Relaxed surfaces of Mg2B2O5 (P-1)

Miller indices refer to the conventional cell with roughly a = 3.1 Å, b = 6.2 Å, c = 9.2 Å, alpha = 104.3°, beta = 90.3°, gamma = 92.2°. A slab's termination, or an adsorbate's site, needn't be the most stable one. Unless it was free, the lattice is the bulk crystal's, which may come from another functional.

A (10-2) slab (16 B, 16 Mg and 40 O atoms), relaxed in r2SCAN:
72
Lattice="6.1615 0 0 -2.5199 10.7943 0 0 0 23.251" pbc="T T F"
O 3.171 5.057 7.293
O 1.322 7.613 7.335
O 0.111 1.671 7.505
O 4.528 3.136 7.543
O -1.06 7.542 7.543
O -0.491 9.905 7.483
B 4.947 1.775 7.683
B 3.271 3.813 7.687
B 0.222 6.914 7.679
B -1.402 8.931 7.669
Mg 3.128 6.886 7.809
Mg 1.499 9.542 7.816
O 4.049 0.808 8.049
Mg 1.927 1.046 7.959
Mg 0.331 3.738 7.958
O 3.455 9.063 8.063
O 2.238 3.079 8.27
O 0.248 5.682 8.26
O 3.143 6.814 9.812
O 1.269 9.394 9.854
O 1.933 0.894 10.008
O 0.012 3.443 9.994
Mg 4.026 0.599 10.278
O 4.451 4.923 10.293
Mg 0.276 5.622 10.307
B 3.195 5.578 10.319
Mg 3.141 8.711 10.316
Mg 1.937 2.909 10.399
B 4.871 3.572 10.35
B 0.215 8.718 10.4
B -1.462 10.719 10.386
O -1.039 9.364 10.46
O 5.911 0.056 10.69
O 4.013 2.596 10.738
O 2.13 4.912 10.857
O 0.291 7.484 10.912
O 3.011 8.573 12.339
O 3.691 0.351 12.394
O 1.808 2.667 12.513
O -0.089 5.207 12.561
O 4.341 6.693 12.791
B 0.951 1.691 12.901
Mg 3.884 2.354 12.852
B 4.764 5.338 12.865
Mg 0.161 7.346 12.935
B 3.086 7.34 12.851
Mg 3.025 10.435 12.944
B 0.107 10.48 12.932
O 1.371 0.34 12.958
Mg 1.795 4.664 12.973
O 3.888 4.369 13.243
O -0.352 1.82 13.257
O 2.033 6.664 13.397
O 0.159 9.243 13.439
O 3.583 2.184 14.981
O 3.053 10.376 14.991
O 1.773 4.455 15.202
O -0.153 6.994 15.188
Mg 5.49 1.525 15.293
Mg 3.894 4.217 15.292
Mg 1.803 6.516 15.435
Mg 0.173 9.171 15.442
B 2.55 1.45 15.564
B 0.875 3.488 15.568
B -1.458 7.126 15.582
B 3.08 9.144 15.572
O 1.293 2.127 15.708
O -0.451 3.592 15.746
O -1.8 8.515 15.708
O 3.793 6.153 15.768
O 1.98 8.444 15.916
O 2.65 0.206 15.958
